Relaxed point defects in DyLuS2Cs2Se2 (Pm)

Each is one defect in a periodic cell, named by the atoms that it adds and removes. Nearby atoms may have rearranged, and its site needn't be the most stable one. Unless it was free, the lattice is the bulk crystal's, which may come from another functional.

One S vacancy (Cs12Dy6Lu6S11Se12, charge +2), relaxed in r2SCAN+rVV10:
47
Lattice="7.0752 -8.1713 0.0001 2.3577 8.1713 -8.1622 4.7174 8.1713 8.1623" pbc="T T T"
Dy 9.436 0.01 -8.131
S 6.975 4.119 -6.76
S 3.604 6.105 -6.736
Cs 8.187 -2.019 -4.251
Cs 8.2 2.077 -4.202
Cs 4.709 4.032 -4.182
Cs 4.81 8.153 -4.235
Cs 8.301 6.079 -4.118
Se 9.593 0.01 -1.683
Se 9.449 4.073 -1.567
Se 2.28 4.24 -1.635
Se 5.876 6.106 -1.588
Se 12.974 6.141 -1.551
Se 9.463 8.151 -1.59
Se 5.883 10.199 -1.6
Se 5.802 -1.938 -1.431
Se 2.482 0.018 -1.41
Se 5.803 1.968 -1.431
Lu 3.348 -2.329 -0.177
Dy 7.391 0.023 -0.159
Lu 3.359 2.35 -0.155
Lu 10.663 2.075 0.004
Dy 7.091 4.084 0.03
Lu 10.612 6.123 0
Lu 3.597 6.169 0.03
Dy 7.094 8.156 0.012
Lu 10.606 10.138 0.008
Dy 7.029 12.223 0.022
Dy 7.004 -4.037 0.059
S 8.272 -1.973 1.419
S 8.293 2.012 1.419
S 1.242 2.085 1.445
S 4.65 4.083 1.406
S 11.759 4.07 1.412
S 8.288 6.114 1.433
S 4.697 8.179 1.398
S 11.755 8.171 1.416
S 8.283 10.2 1.415
Cs 5.891 1.983 3.939
Cs 9.491 0.024 3.994
Cs 2.376 4.136 3.998
Cs 9.485 4.1 3.977
Cs 5.9 6.167 3.972
Cs 9.419 8.172 3.971
Cs 5.905 10.173 3.98
Se 7.022 3.946 6.483
Se 10.608 2.07 6.621

One S vacancy (Cs12Dy6Lu6S11Se12, charge +1, atomic moments summing to 0.3 μB), relaxed in r2SCAN+rVV10:
47
Lattice="7.0752 -8.1713 0.0001 2.3577 8.1713 -8.1622 4.7174 8.1713 8.1623" pbc="T T T"
Dy 2.362 8.174 -8.143
S 7.015 4.095 -6.754
S 3.585 6.116 -6.735
Cs 8.219 -2.038 -4.217
Cs 8.227 2.063 -4.193
Cs 4.715 4.061 -4.189
Cs 8.266 6.128 -4.175
Cs 4.775 8.166 -4.234
Se 9.499 0.003 -1.626
Se 2.343 4.145 -1.597
Se 9.452 4.088 -1.576
Se 5.871 6.122 -1.59
Se 12.962 6.135 -1.569
Se 9.462 8.166 -1.582
Se 5.876 10.21 -1.594
Se 5.842 -1.996 -1.511
Se 2.439 0.008 -1.487
Se 5.842 2.01 -1.514
Lu 3.445 -2.198 -0.086
Dy 7.225 0.013 -0.063
Lu 3.454 2.204 -0.076
Dy 7.042 -4.065 0.033
Lu 10.63 2.062 -0.003
Dy 7.083 4.089 0.015
Lu 10.613 6.128 -0.001
Lu 3.565 6.152 0.017
Dy 7.083 8.165 0.006
Lu 10.611 10.174 0.012
Dy 7.05 12.241 0.015
S 8.28 -2.012 1.421
S 8.289 2.034 1.422
S 1.225 2.06 1.435
S 4.67 4.093 1.41
S 11.758 4.075 1.407
S 8.287 6.125 1.425
S 4.686 8.178 1.396
S 11.759 8.17 1.414
S 8.281 10.206 1.418
Cs 5.886 2.011 3.946
Cs 9.469 0.011 3.979
Cs 2.369 4.112 3.981
Cs 9.461 4.095 3.97
Cs 5.903 6.151 3.971
Cs 9.433 8.176 3.971
Cs 5.903 10.191 3.975
Se 7.071 4.028 6.546
Se 10.599 2.055 6.6

One Se vacancy (Cs12Dy6Lu6S12Se11, charge +2), loosely relaxed in r2SCAN+rVV10:
47
Lattice="7.0752 -8.1713 0.0001 2.3577 8.1713 -8.1622 4.7174 8.1713 8.1623" pbc="T T T"
S 7.049 4.098 -6.776
S 3.558 6.137 -6.739
Cs 8.229 2.073 -4.281
Cs 8.266 -1.988 -4.213
Cs 4.723 4.04 -4.229
Cs 8.282 6.093 -4.168
Cs 4.631 8.181 -4.202
Se 5.896 -1.99 -1.58
Se 2.385 0.002 -1.582
Se 5.91 1.974 -1.588
Se 9.502 4.012 -1.588
Se 2.427 4.13 -1.574
Se 5.803 6.107 -1.594
Se 12.938 6.136 -1.592
Se 9.447 8.168 -1.592
Se 5.793 10.212 -1.584
Dy 7.07 -4.076 -0.024
Lu 3.492 -2.068 -0.007
Lu 3.489 2.012 -0.024
Dy 7.141 4.043 -0.039
Lu 10.603 6.187 -0.022
Dy 7.063 8.164 -0.018
Lu 10.609 10.215 -0.01
Dy 7.112 12.283 -0.017
Dy 6.836 -0.008 0.158
Lu 10.743 2.268 0.173
Lu 3.668 5.901 0.159
S 8.333 -1.972 1.308
S 8.334 1.963 1.319
S 4.594 8.165 1.285
S 1.208 2.062 1.411
S 4.753 3.986 1.444
S 8.264 6.105 1.377
S 11.753 8.181 1.398
S 8.258 10.208 1.382
S 4.603 -0.009 1.487
S 11.807 4.18 1.48
Cs 9.403 8.158 3.927
Cs 9.448 0.011 3.962
Cs 5.928 2.039 4.017
Cs 2.367 4.125 3.958
Cs 9.407 4.097 3.971
Cs 5.9 6.169 3.968
Cs 5.909 10.201 3.981
Se 10.585 2.063 6.559
Se 7.104 4.097 6.576
Dy 11.781 0.013 8.14

One Cs vacancy (Cs11Dy6Lu6S12Se12, charge -1), loosely relaxed in r2SCAN+rVV10:
47
Lattice="7.0752 -8.1713 0.0001 2.3577 8.1713 -8.1622 4.7174 8.1713 8.1623" pbc="T T T"
Dy 2.359 8.169 -8.152
S 7.06 4.103 -6.734
S 3.577 6.152 -6.722
Cs 8.251 -2.045 -4.203
Cs 8.293 2.08 -4.207
Cs 4.74 4.124 -4.196
Cs 8.282 6.304 -4.198
Cs 4.89 8.271 -4.203
Se 5.86 -2.075 -1.629
Se 2.364 -0.026 -1.602
Se 9.479 -0.002 -1.612
Se 5.884 2.035 -1.635
Se 2.376 4.071 -1.6
Se 9.475 4.11 -1.603
Se 5.89 6.142 -1.597
Se 12.936 6.14 -1.579
Se 5.901 10.234 -1.557
Se 9.447 8.2 -1.521
Dy 7.074 -4.077 -0.003
Lu 3.542 -2.051 -0.008
Dy 7.069 -0.009 -0.022
Lu 3.556 2.029 -0.024
Lu 10.625 2.043 -0.011
Dy 7.071 4.069 -0.007
Lu 3.549 6.119 -0.018
Lu 10.602 6.141 0.006
Dy 7.064 8.186 0.02
Lu 10.596 10.229 0.023
Dy 7.071 12.262 0.027
S 4.69 -0.005 1.343
S 4.679 4.074 1.342
S 8.296 -2.048 1.406
S 1.223 2.048 1.398
S 8.288 2.025 1.356
S 11.734 4.094 1.43
S 8.269 6.115 1.424
S 4.659 8.145 1.428
S 11.763 8.182 1.424
S 8.273 10.221 1.47
Cs 9.313 0.058 3.968
Cs 2.504 4.024 3.959
Cs 9.288 3.99 3.967
Cs 5.868 5.961 3.963
Cs 9.43 8.14 3.962
Cs 5.847 10.181 3.967
Se 10.575 2.039 6.598
Se 7.077 4.071 6.63

One Dy vacancy (Cs12Dy5Lu6S12Se12, charge -3), loosely relaxed in r2SCAN+rVV10:
47
Lattice="7.0752 -8.1713 0.0001 2.3577 8.1713 -8.1622 4.7174 8.1713 8.1623" pbc="T T T"
S 7.085 4.057 -6.776
S 3.725 5.905 -6.61
Cs 8.286 -1.979 -4.32
Cs 8.306 1.942 -4.343
Cs 4.666 8.163 -4.311
Cs 4.805 3.914 -4.207
Cs 8.26 6.077 -4.231
Se 5.925 -2.028 -1.572
Se 2.428 0.009 -1.55
Se 9.475 -0.001 -1.597
Se 5.924 2.032 -1.565
Se 2.426 4.117 -1.623
Se 9.44 4.06 -1.595
Se 5.856 6.129 -1.631
Se 12.902 6.108 -1.558
Se 9.417 8.166 -1.634
Se 5.848 10.198 -1.604
Dy 7.087 -4.195 -0.028
Lu 3.475 -2.008 -0.008
Dy 7.096 -0.019 0.001
Lu 3.474 2.005 -0.002
Lu 10.61 2.054 -0.014
Dy 7.077 4.095 -0.007
Lu 3.537 6.125 -0.003
Lu 10.663 6.189 -0.008
Dy 7.067 8.192 -0.007
Lu 10.668 10.164 -0.012
Dy 7.091 12.36 0.015
S 8.31 -2.011 1.421
S 4.727 0.002 1.43
S 8.297 2.058 1.445
S 4.722 4.135 1.399
S 11.726 4.071 1.418
S 8.222 6.129 1.4
S 4.673 8.177 1.404
S 8.227 10.193 1.39
S 1.348 2.238 1.504
S 11.541 8.172 1.474
Cs 9.482 0.018 4.039
Cs 5.874 2.08 3.954
Cs 2.405 4.157 3.99
Cs 9.412 4.205 3.966
Cs 9.377 8.168 3.995
Cs 5.89 10.195 4.05
Cs 5.86 6.218 4.079
Se 10.515 2.133 6.506
Se 7.082 4.095 6.568

One Dy vacancy (Cs12Dy5Lu6S12Se12, charge -2, atomic moments summing to 0.6 μB), loosely relaxed in r2SCAN+rVV10:
47
Lattice="7.0752 -8.1713 0.0001 2.3577 8.1713 -8.1622 4.7174 8.1713 8.1623" pbc="T T T"
S 7.078 4.053 -6.776
S 3.704 5.917 -6.637
Cs 8.286 -1.982 -4.309
Cs 8.304 1.945 -4.333
Cs 4.678 8.159 -4.306
Cs 4.799 3.942 -4.201
Cs 8.249 6.081 -4.234
Se 5.919 -2.074 -1.587
Se 9.481 0.008 -1.586
Se 5.94 2.029 -1.587
Se 2.415 4.108 -1.614
Se 9.47 4.083 -1.6
Se 5.859 6.138 -1.63
Se 9.414 8.169 -1.618
Se 5.851 10.234 -1.609
Se 2.41 0.003 -1.549
Se 12.902 6.167 -1.539
Dy 7.112 -4.167 0.017
Lu 3.485 -2.008 -0.011
Dy 7.09 -0.026 -0.01
Lu 3.497 2.001 -0.02
Lu 10.618 2.059 -0.009
Dy 7.071 4.094 -0.022
Lu 3.542 6.124 -0.011
Lu 10.592 6.193 0.041
Dy 7.051 8.196 -0.017
Lu 10.622 10.161 0.032
Dy 7.113 12.326 0.052
S 8.311 -2.01 1.418
S 4.727 -0.002 1.416
S 8.291 2.055 1.416
S 4.727 4.121 1.384
S 11.734 4.086 1.412
S 8.206 6.128 1.407
S 4.671 8.179 1.401
S 8.223 10.185 1.41
S 1.365 2.243 1.511
S 11.552 8.166 1.463
Cs 5.868 2.066 3.946
Cs 9.42 4.172 3.948
Cs 9.441 0.035 3.989
Cs 2.428 4.174 3.968
Cs 5.883 6.21 4.048
Cs 9.391 8.16 4.008
Cs 5.898 10.202 4.041
Se 10.526 2.079 6.55
Se 7.093 4.081 6.566

One Lu vacancy (Cs12Dy6Lu5S12Se12, charge -3), loosely relaxed in r2SCAN+rVV10:
47
Lattice="7.0752 -8.1713 0.0001 2.3577 8.1713 -8.1622 4.7174 8.1713 8.1623" pbc="T T T"
S 6.996 4.034 -6.799
S 3.535 6.099 -6.717
Cs 4.734 8.225 -4.306
Cs 8.223 -1.906 -4.2
Cs 8.189 2.035 -4.162
Cs 8.344 5.93 -4.196
Cs 4.69 0.069 -4.107
Cs 4.723 4.07 -4.134
Se 2.32 4.235 -1.664
Se 5.845 -2.055 -1.606
Se 2.351 -0.077 -1.554
Se 9.508 0.032 -1.56
Se 5.93 2.049 -1.581
Se 12.921 6.1 -1.601
Se 5.909 6.163 -1.634
Se 9.447 8.162 -1.622
Se 5.878 10.216 -1.591
Se 9.51 4.08 -1.549
Dy 7.152 -4.132 -0.011
Lu 3.55 -2 0.014
Dy 0.071 0.041 -0.003
Dy 7.001 0.023 -0.007
Lu 10.613 2.035 0.006
Dy 7.003 4.052 -0.006
Lu 3.545 6.068 -0.025
Lu 10.61 6.131 -0.003
Dy 7.08 8.163 0.003
Lu 10.606 10.215 -0.016
Dy 7.079 12.266 -0.009
S 8.324 -2.061 1.409
S 8.296 2.045 1.447
S 11.776 4.095 1.43
S 8.314 6.163 1.417
S 4.716 8.233 1.411
S 11.705 8.164 1.371
S 8.274 10.212 1.419
S 8.018 -6.134 1.524
S 4.829 4.34 1.5
S 4.843 -0.302 1.557
Cs 5.822 2.021 3.842
Cs 2.407 3.996 3.843
Cs 9.45 -0.048 3.931
Cs 9.416 4.109 3.953
Cs 5.938 6.193 4.001
Cs 5.969 10.24 4.068
Se 10.563 2.024 6.527
Se 7.076 4.036 6.558

One Lu vacancy (Cs12Dy6Lu5S12Se12, charge -2, atomic moments summing to 0.6 μB), loosely relaxed in r2SCAN+rVV10:
47
Lattice="7.0752 -8.1713 0.0001 2.3577 8.1713 -8.1622 4.7174 8.1713 8.1623" pbc="T T T"
Dy 9.434 0.042 -8.119
S 6.991 4.024 -6.782
S 3.538 6.102 -6.728
Cs 4.74 8.226 -4.298
Cs 8.227 -1.935 -4.219
Cs 8.204 2.029 -4.151
Cs 8.338 5.959 -4.188
Cs 4.736 4.078 -4.143
Se 5.856 -2.069 -1.609
Se 9.5 -0.009 -1.562
Se 5.912 2.046 -1.582
Se 9.514 4.071 -1.567
Se 2.336 4.209 -1.616
Se 12.95 6.118 -1.61
Se 5.898 6.159 -1.627
Se 9.449 8.165 -1.623
Se 5.881 10.213 -1.597
Se 2.358 -0.038 -1.539
Dy 7.105 -4.136 0.037
Lu 3.57 -2.03 0.048
Dy 7.001 0.023 -0.011
Lu 10.619 2.035 -0.002
Dy 7.017 4.052 -0.018
Lu 3.575 6.1 0.027
Lu 10.608 6.126 -0.016
Dy 7.083 8.166 -0.007
Lu 10.597 10.212 -0.027
Dy 7.072 12.261 -0.009
S 8.319 -2.059 1.407
S 8.299 2.039 1.426
S 11.769 4.095 1.418
S 8.321 6.155 1.402
S 4.717 8.24 1.415
S 11.696 8.158 1.379
S 8.278 10.216 1.414
S 8.034 -6.142 1.509
S 4.819 -0.291 1.531
S 4.835 4.344 1.514
Cs 5.822 2.013 3.842
Cs 2.404 3.995 3.85
Cs 9.442 -0.045 3.932
Cs 9.41 4.095 3.943
Cs 5.96 6.212 3.976
Cs 9.429 8.234 4.024
Cs 5.937 10.259 4.024
Se 10.569 2.03 6.539
Se 7.079 4.07 6.562

One interstitial S atom (Cs12Dy6Lu6S13Se12, charge -2), loosely relaxed in r2SCAN+rVV10:
49
Lattice="7.0752 -8.1713 0.0001 2.3577 8.1713 -8.1622 4.7174 8.1713 8.1623" pbc="T T T"
S 7.086 4.063 -6.753
S 3.594 6.105 -6.753
Cs 4.719 8.286 -4.269
Cs 8.288 -2.053 -4.216
Cs 8.259 2.071 -4.19
Cs 4.716 4.066 -4.226
Cs 8.281 6.184 -4.233
Se 5.831 6.179 -1.811
Se 5.869 -2.068 -1.635
Se 2.391 -0.085 -1.604
Se 9.456 0.03 -1.623
Se 5.856 2.071 -1.62
Se 2.406 4.096 -1.586
Se 9.352 4.215 -1.646
Se 13.001 6.121 -1.607
Se 9.451 8.19 -1.556
Se 5.875 10.247 -1.633
Dy 7.085 0.045 -0.051
Lu 3.504 1.961 -0.088
Lu 10.528 2.205 -0.136
Lu 10.669 6.141 -0.072
Dy 7.108 -4.089 -0.039
Lu 3.57 -2.102 0.002
Dy 0.025 -0.016 -0.006
Lu 10.631 10.144 0.028
Dy 7.087 12.2 0.004
Dy 6.944 4.239 0.127
Lu 3.62 6.183 0.07
Dy 6.953 8.087 0.118
S 4.698 -0.103 1.347
S 8.28 -2.026 1.376
S 1.145 2.024 1.374
S 8.191 2.104 1.367
S 11.826 4.155 1.355
S 5.767 6.181 1.443
S 11.84 8.185 1.409
S 4.435 8.695 1.411
S 8.291 10.182 1.441
S 4.465 3.625 1.484
S 8.663 6.143 1.454
Cs 9.392 -4.04 3.935
Cs 9.438 -0.034 3.925
Cs 9.488 3.993 3.883
Cs 9.471 8.169 3.943
Cs 5.927 1.954 3.957
Cs 5.932 10.21 3.951
Cs 6.013 5.913 4.368
Se 10.606 2.011 6.558
Se 7.185 3.968 6.645

One interstitial S atom (Cs12Dy6Lu6S13Se12, charge -1, atomic moments summing to 0.7 μB), relaxed in r2SCAN+rVV10:
49
Lattice="7.0752 -8.1713 0.0001 2.3577 8.1713 -8.1622 4.7174 8.1713 8.1623" pbc="T T T"
S 7.084 4.049 -6.75
S 3.588 6.099 -6.748
Cs 4.743 8.263 -4.267
Cs 8.279 -2.055 -4.231
Cs 8.272 2.085 -4.209
Cs 4.731 4.065 -4.249
Cs 8.313 6.168 -4.235
Se 5.831 6.154 -1.767
Se 9.446 0.073 -1.654
Se 5.857 -2.077 -1.645
Se 2.415 -0.058 -1.551
Se 5.859 2.072 -1.625
Se 2.394 4.027 -1.593
Se 9.373 4.206 -1.642
Se 13.006 6.111 -1.609
Se 5.878 10.235 -1.648
Se 9.442 8.166 -1.545
Lu 3.405 6.147 -0.211
Dy 7.059 0.043 -0.057
Lu 10.538 2.236 -0.135
Dy 7.06 -4.114 -0.04
Lu 3.572 -2.108 0.023
Lu 3.539 1.949 -0.02
Lu 10.628 6.155 -0.043
Lu 10.626 10.117 0.036
Dy 7.083 12.195 0.004
Dy 7.092 16.313 -0.001
Dy 6.92 4.221 0.105
Dy 6.92 8.101 0.11
S 8.268 -2.034 1.316
S 8.242 2.081 1.339
S 4.714 -0.104 1.37
S 1.18 2.036 1.385
S 11.786 4.186 1.355
S 8.444 6.123 1.434
S 11.82 8.153 1.43
S 8.297 10.166 1.433
S 4.689 3.598 1.521
S 5.203 6.358 1.525
S 4.67 8.873 1.486
Cs 9.534 -0.097 3.861
Cs 9.502 3.956 3.893
Cs 2.405 4.176 3.892
Cs 9.474 8.163 3.943
Cs 6.009 1.91 4.017
Cs 6.013 10.262 4.048
Cs 6.219 5.947 4.339
Se 10.597 1.99 6.556
Se 7.184 3.958 6.68

One interstitial Se atom (Cs12Dy6Lu6S12Se13, charge -2), loosely relaxed in r2SCAN+rVV10:
49
Lattice="7.0752 -8.1713 0.0001 2.3577 8.1713 -8.1622 4.7174 8.1713 8.1623" pbc="T T T"
Dy 2.382 8.16 -8.148
S 7.103 4.056 -6.733
S 3.592 6.107 -6.735
Cs 4.734 8.287 -4.269
Cs 8.263 -2.081 -4.22
Cs 8.258 2.069 -4.203
Cs 4.722 4.077 -4.214
Cs 8.273 6.218 -4.241
Se 5.822 6.192 -1.767
Se 9.434 0.028 -1.659
Se 9.332 4.247 -1.694
Se 5.896 10.277 -1.663
Se 5.852 -2.081 -1.637
Se 2.391 -0.095 -1.572
Se 5.854 2.067 -1.643
Se 2.393 4.098 -1.604
Se 13 6.126 -1.585
Se 9.465 8.208 -1.578
Lu 10.506 2.244 -0.221
Dy 7.067 0.05 -0.071
Lu 3.503 1.962 -0.114
Lu 10.658 6.145 -0.101
Dy 7.105 -4.095 -0.043
Lu 3.585 -2.107 0.042
Lu 3.583 6.214 0.042
Dy 7.084 12.201 0.03
Dy 6.933 4.243 0.137
Dy 6.962 8.125 0.109
Lu 10.655 10.103 0.068
S 4.704 -0.089 1.349
S 8.195 2.106 1.329
S 11.805 4.154 1.334
S 4.411 8.758 1.305
S 8.269 -2.012 1.352
S 1.154 2.032 1.377
S 4.482 3.601 1.445
S 8.657 6.13 1.41
S 11.845 8.152 1.435
S 8.289 10.181 1.459
Se 5.722 6.235 1.647
Cs 9.431 -4.002 3.896
Cs 9.505 -0.058 3.887
Cs 5.958 1.972 3.936
Cs 9.476 3.987 3.865
Cs 9.433 8.136 3.931
Cs 5.914 10.13 3.933
Cs 6.076 5.819 4.56
Se 10.604 2.004 6.563
Se 7.229 3.917 6.736

One interstitial Se atom (Cs12Dy6Lu6S12Se13, charge -1, atomic moments summing to 0.7 μB), relaxed in r2SCAN+rVV10:
49
Lattice="7.0752 -8.1713 0.0001 2.3577 8.1713 -8.1622 4.7174 8.1713 8.1623" pbc="T T T"
S 7.079 4.052 -6.749
S 3.588 6.102 -6.743
Cs 4.759 8.289 -4.274
Cs 8.267 -2.066 -4.247
Cs 8.27 2.115 -4.226
Cs 4.731 4.084 -4.248
Cs 8.309 6.174 -4.236
Se 5.834 -2.084 -1.663
Se 9.412 0.117 -1.695
Se 9.364 4.228 -1.653
Se 5.814 6.168 -1.735
Se 5.885 10.246 -1.661
Se 5.838 2.09 -1.638
Se 2.388 4.015 -1.591
Se 5.954 14.291 -1.627
Se 2.42 -0.045 -1.528
Se 9.438 8.161 -1.525
Lu 3.337 6.189 -0.312
Lu 10.539 2.263 -0.154
Dy 7.037 -4.122 -0.053
Dy 7.026 0.058 -0.072
Lu 3.566 -2.109 0.031
Lu 3.543 1.936 0.004
Lu 10.628 6.153 -0.048
Dy 7.078 12.204 0.003
Dy 7.093 16.312 -0.001
Dy 6.914 4.198 0.109
Dy 6.912 8.118 0.122
Lu 10.625 10.103 0.056
S 8.237 -2.021 1.265
S 8.256 2.07 1.317
S 11.785 4.209 1.349
S 4.714 -0.126 1.376
S 1.179 2.049 1.383
S 8.424 6.122 1.429
S 11.825 8.148 1.435
S 8.293 10.173 1.443
S 4.684 8.943 1.463
S 4.763 3.47 1.583
Se 5.031 6.284 1.668
Cs 9.554 -0.104 3.828
Cs 9.532 3.913 3.869
Cs 2.445 4.21 3.853
Cs 9.49 8.179 3.938
Cs 6.074 1.882 4.06
Cs 6.022 10.226 4.064
Cs 6.407 5.935 4.388
Se 10.582 1.974 6.552
Se 7.187 3.935 6.717

One interstitial Cs atom (Cs13Dy6Lu6S12Se12, charge +1), loosely relaxed in r2SCAN+rVV10:
49
Lattice="7.0752 -8.1713 0.0001 2.3577 8.1713 -8.1622 4.7174 8.1713 8.1623" pbc="T T T"
Dy 2.376 8.16 -8.141
S 7.059 4.056 -6.717
S 3.582 6.128 -6.696
Cs 11.118 4.112 -4.348
Cs 8.271 -2.032 -4.169
Cs 4.883 0.038 -4.156
Cs 8.165 1.951 -4.17
Cs 4.677 4.09 -4.161
Cs 4.727 8.234 -4.191
Cs 8.039 6.005 -4.138
Se 5.846 -2.059 -1.6
Se 9.455 0.022 -1.603
Se 5.84 2.086 -1.566
Se 5.828 6.143 -1.553
Se 5.872 10.202 -1.55
Se 2.416 0.04 -1.519
Se 2.375 4.117 -1.531
Se 9.413 4.088 -1.526
Se 12.954 6.101 -1.517
Se 9.512 8.102 -1.518
Dy 7.066 0.012 -0.061
Dy 7.04 -4.083 -0.018
Lu 3.542 -2.046 0.032
Lu 3.517 2.063 0.031
Lu 10.599 2.052 -0.006
Dy 7.053 4.095 0.033
Lu 10.623 6.1 0.044
Lu 3.491 6.173 0.009
Dy 7.1 8.162 -0.023
Lu 10.645 10.158 0.067
Dy 7.088 12.232 0.161
S 8.211 -1.971 1.413
S 4.673 -0.021 1.378
S 1.168 2.033 1.405
S 8.31 2.04 1.385
S 4.641 4.129 1.374
S 11.751 4.071 1.446
S 8.314 6.113 1.422
S 11.794 8.133 1.438
S 4.671 8.223 1.361
S 8.277 10.149 1.491
Cs 6.352 1.293 3.792
Cs 6.292 6.883 3.782
Cs 9.639 -0.118 3.992
Cs 9.372 4.059 3.976
Cs 5.858 10.422 4.04
Cs 4.857 4.074 4.534
Se 10.573 2.013 6.589
Se 7.168 4.04 6.712

One interstitial Dy atom (Cs12Dy7Lu6S12Se12, charge +3), relaxed in r2SCAN+rVV10:
49
Lattice="7.0752 -8.1713 0.0001 2.3577 8.1713 -8.1622 4.7174 8.1713 8.1623" pbc="T T T"
S 6.938 4.039 -6.767
S 3.504 6.083 -6.815
Cs 7.565 6.143 -4.395
Cs 8.22 2.014 -4.217
Cs 4.57 3.99 -4.177
Cs 4.471 8.073 -4.166
Cs 8.219 -2.033 -4.138
Dy 10.63 6.103 -3.21
Se 9.529 4.142 -1.752
Se 12.871 6.097 -1.752
Se 9.532 8.045 -1.73
Se 2.36 -0.011 -1.635
Se 5.877 2.03 -1.592
Se 5.787 6.119 -1.567
Se 5.92 10.129 -1.617
Se 5.932 -2.004 -1.429
Se 9.392 -0.045 -1.437
Se 2.313 4.187 -1.44
Lu 3.507 2.048 -0.061
Lu 3.491 -2.029 -0.042
Lu 10.685 1.987 -0.04
Dy 7.044 4.101 -0.049
Dy 7.068 8.128 -0.026
Lu 10.645 10.246 -0.032
Dy 7.125 12.155 -0.023
Dy 7.028 -4.09 0.135
Dy 7.008 0.097 0.103
Lu 3.578 6.135 0.077
Lu 10.649 6.093 0.219
S 8.348 2.172 1.33
S 4.755 4.073 1.345
S 8.319 10.142 1.335
S 4.572 0.069 1.397
S 1.169 1.969 1.382
S 11.79 4.04 1.375
S 8.302 6.117 1.364
S 4.768 8.192 1.382
S 11.762 8.161 1.354
S 8.261 -2.018 2.122
Cs 9.784 0.624 3.801
Cs 2.733 3.491 3.753
Cs 6.06 1.977 3.905
Cs 5.919 6.108 3.907
Cs 9.486 4.287 4.031
Cs 9.473 8.155 3.979
Cs 6.039 10.309 3.995
Se 7.097 4.063 6.536
Se 10.636 2.129 6.635
Dy 4.735 8.184 8.135

One interstitial Dy atom (Cs12Dy7Lu6S12Se12, charge +2, atomic moments summing to 0.5 μB), relaxed in r2SCAN+rVV10:
49
Lattice="7.0752 -8.1713 0.0001 2.3577 8.1713 -8.1622 4.7174 8.1713 8.1623" pbc="T T T"
S 6.952 4.045 -6.771
S 3.506 6.092 -6.812
Cs 7.648 6.15 -4.385
Cs 8.236 2.053 -4.199
Cs 4.587 4 -4.177
Cs 4.512 8.078 -4.175
Cs 8.233 -2.024 -4.137
Dy 10.57 6.14 -3.25
Se 12.861 6.114 -1.754
Se 9.513 4.159 -1.712
Se 9.519 8.061 -1.659
Se 2.367 -0.013 -1.635
Se 5.89 2.013 -1.577
Se 5.783 6.118 -1.561
Se 5.899 10.14 -1.607
Se 9.406 -0.029 -1.465
Se 2.329 4.164 -1.477
Se 5.928 -2.012 -1.444
Lu 3.517 2.047 -0.062
Lu 3.492 -2.034 -0.043
Lu 10.664 2.001 -0.032
Dy 7.052 4.101 -0.045
Dy 7.073 8.126 -0.024
Lu 10.641 10.232 -0.029
Dy 7.113 12.183 -0.035
Dy 7.062 -4.074 0.139
Dy 7.047 0.056 0.131
Lu 3.531 6.126 0.094
Lu 10.637 6.106 0.213
S 8.305 10.165 1.337
S 4.58 0.051 1.39
S 1.179 1.964 1.383
S 8.337 2.16 1.353
S 4.75 4.062 1.36
S 11.793 4.053 1.385
S 8.293 6.117 1.395
S 4.759 8.199 1.389
S 11.777 8.165 1.377
S 8.319 -2.053 1.915
Cs 9.728 0.546 3.811
Cs 2.688 3.558 3.766
Cs 6.041 1.932 3.93
Cs 5.909 6.107 3.914
Cs 9.48 4.251 4.025
Cs 9.476 8.162 3.98
Cs 6.018 10.288 3.987
Se 7.102 4.058 6.535
Se 10.634 2.128 6.625
Dy 4.727 8.183 8.122

One interstitial Lu atom (Cs12Dy6Lu7S12Se12, charge +3), relaxed in r2SCAN+rVV10:
49
Lattice="7.0752 -8.1713 0.0001 2.3577 8.1713 -8.1622 4.7174 8.1713 8.1623" pbc="T T T"
S 6.93 4.038 -6.774
S 3.496 6.087 -6.817
Cs 7.563 6.145 -4.393
Cs 8.226 2.022 -4.22
Cs 4.565 3.997 -4.183
Cs 4.469 8.067 -4.169
Cs 8.219 -2.029 -4.139
Lu 10.632 6.102 -3.183
Se 9.54 4.151 -1.766
Se 12.859 6.094 -1.771
Se 9.539 8.031 -1.753
Se 2.357 -0.008 -1.64
Se 5.878 2.029 -1.595
Se 5.786 6.122 -1.575
Se 5.92 10.127 -1.614
Se 5.934 -2.005 -1.417
Se 9.39 -0.054 -1.436
Se 2.308 4.197 -1.434
Lu 3.5 2.054 -0.064
Dy 7.048 4.108 -0.053
Lu 3.482 -2.028 -0.047
Lu 10.682 1.98 -0.041
Dy 7.08 8.124 -0.031
Lu 10.642 10.239 -0.039
Dy 7.128 12.16 -0.031
Dy 7.024 -4.101 0.143
Dy 7.005 0.111 0.101
Lu 3.599 6.135 0.073
Lu 10.65 6.095 0.215
S 8.347 2.182 1.325
S 4.759 4.072 1.344
S 8.316 10.142 1.328
S 4.569 0.072 1.387
S 1.17 1.961 1.383
S 11.792 4.036 1.368
S 8.305 6.115 1.368
S 4.78 8.194 1.378
S 11.764 8.161 1.356
S 8.254 -2.026 2.239
Cs 9.787 0.624 3.799
Cs 2.737 3.499 3.754
Cs 6.07 1.964 3.898
Cs 5.907 6.108 3.904
Cs 9.486 4.282 4.028
Cs 9.472 8.153 3.975
Cs 6.033 10.308 3.996
Se 7.099 4.059 6.528
Se 10.637 2.136 6.63
Dy 4.73 8.182 8.127
